Relaxed structures: Au(111) on NbC(110) (rock salt structure)

The metal film is strained to fit the substrate, and the learned potential PET-MAD placed it. DFT then relaxed the substrate's upper half and the film's two nearest planes, with the rest of the film rigid.

The substrate's slab alone (42 C and 42 Nb atoms), relaxed in r2SCAN+rVV10:
84
Lattice="-6.3291 4.4753 0 -9.4936 -8.9506 0 0 0 28.2507" pbc="T T F"
C -14.24 -4.475 5.5
C -11.076 -4.475 5.5
C -7.911 -4.475 5.5
C -4.747 -4.475 5.5
C -7.911 0 5.5
C -4.747 0 5.5
C -1.582 0 5.5
Nb -11.076 -6.713 5.678
Nb -7.911 -6.713 5.678
Nb -11.076 -2.237 5.678
Nb -7.911 -2.237 5.678
Nb -4.747 -2.237 5.678
Nb -7.911 2.238 5.678
Nb -4.747 2.238 5.678
C -9.493 -6.713 7.043
Nb -12.658 -4.475 6.98
Nb -9.494 -4.475 6.98
Nb -6.329 -4.475 6.98
C -12.658 -2.237 7.043
C -9.493 -2.237 7.043
C -6.329 -2.237 7.043
C -3.164 -2.237 7.043
Nb -9.494 0 6.98
Nb -6.329 0 6.98
Nb -3.165 0 6.98
Nb 0 0 6.98
C -6.329 2.238 7.043
C -3.164 2.238 7.043
Nb -11.076 -6.713 8.652
Nb -7.911 -6.713 8.652
C -14.24 -4.475 8.652
C -11.076 -4.475 8.652
C -7.911 -4.475 8.652
C -4.747 -4.475 8.652
Nb -11.076 -2.238 8.652
Nb -7.911 -2.238 8.652
Nb -4.747 -2.238 8.652
C -7.911 0 8.652
C -4.747 0 8.652
C -1.582 0 8.652
Nb -7.911 2.238 8.652
Nb -4.747 2.238 8.652
C -9.494 -6.713 10.218
C -12.658 -2.238 10.218
C -9.494 -2.238 10.218
C -6.329 -2.238 10.218
C -3.165 -2.238 10.218
C -6.329 2.237 10.218
C -3.165 2.237 10.218
Nb -12.658 -4.476 10.264
Nb -9.494 -4.476 10.264
Nb -6.329 -4.476 10.264
Nb -9.494 0 10.264
Nb -6.329 0 10.264
Nb -3.165 0 10.264
Nb 0 0 10.264
Nb -11.077 -6.713 11.907
Nb -7.912 -6.713 11.907
C -14.241 -4.476 11.856
C -11.076 -4.476 11.856
C -7.912 -4.476 11.856
C -4.747 -4.476 11.856
Nb -11.076 -2.238 11.907
Nb -7.912 -2.238 11.907
Nb -4.748 -2.238 11.907
C -7.912 0 11.856
C -4.747 0 11.856
C -1.583 0 11.856
Nb -7.912 2.237 11.907
Nb -4.747 2.237 11.907
Nb -12.659 -4.475 13.22
Nb -9.494 -4.475 13.22
Nb -6.33 -4.475 13.22
Nb -9.494 0 13.22
Nb -6.33 0 13.22
Nb -3.165 0 13.22
Nb -0.001 0 13.22
C -9.494 -6.713 13.386
C -12.658 -2.238 13.386
C -9.494 -2.238 13.386
C -6.329 -2.238 13.386
C -3.165 -2.238 13.386
C -6.329 2.237 13.386
C -3.165 2.237 13.386

The strained film alone (52 Au atoms), relaxed in r2SCAN+rVV10:
52
Lattice="-6.3291 4.4753 0 -9.4936 -8.9506 0 0 0 28.2507" pbc="T T F"
Au -8.56 -8.042 15.85
Au -13.185 -5.977 15.85
Au -10.264 -5.632 15.85
Au -7.343 -5.288 15.85
Au -11.968 -3.222 15.85
Au -9.047 -2.878 15.85
Au -6.125 -2.534 15.85
Au -3.204 -2.19 15.85
Au -10.751 -0.468 15.85
Au -7.829 -0.124 15.85
Au -4.908 0.22 15.85
Au -1.987 0.564 15.85
Au -6.612 2.63 15.85
Au -11.618 -6.686 18.154
Au -8.696 -6.342 18.154
Au -13.322 -4.276 18.154
Au -10.4 -3.932 18.154
Au -7.479 -3.588 18.154
Au -4.558 -3.243 18.154
Au -12.104 -1.522 18.154
Au -9.183 -1.178 18.154
Au -6.262 -0.834 18.154
Au -3.341 -0.489 18.154
Au -0.42 -0.145 18.154
Au -7.966 1.576 18.154
Au -5.045 1.92 18.154
Au -10.058 -7.39 20.422
Au -11.762 -4.98 20.422
Au -8.841 -4.635 20.422
Au -5.92 -4.291 20.422
Au -13.466 -2.57 20.422
Au -10.545 -2.226 20.422
Au -7.624 -1.881 20.422
Au -4.703 -1.537 20.422
Au -1.782 -1.193 20.422
Au -9.328 0.528 20.422
Au -6.407 0.873 20.422
Au -3.486 1.217 20.422
Au -5.19 3.627 20.422
Au -13.141 -6.012 22.789
Au -10.22 -5.668 22.789
Au -7.299 -5.324 22.789
Au -14.845 -3.603 22.789
Au -11.924 -3.258 22.789
Au -9.003 -2.914 22.789
Au -6.082 -2.57 22.789
Au -3.161 -2.226 22.789
Au -10.707 -0.504 22.789
Au -7.786 -0.16 22.789
Au -4.865 0.184 22.789
Au -1.944 0.528 22.789
Au -6.569 2.594 22.789
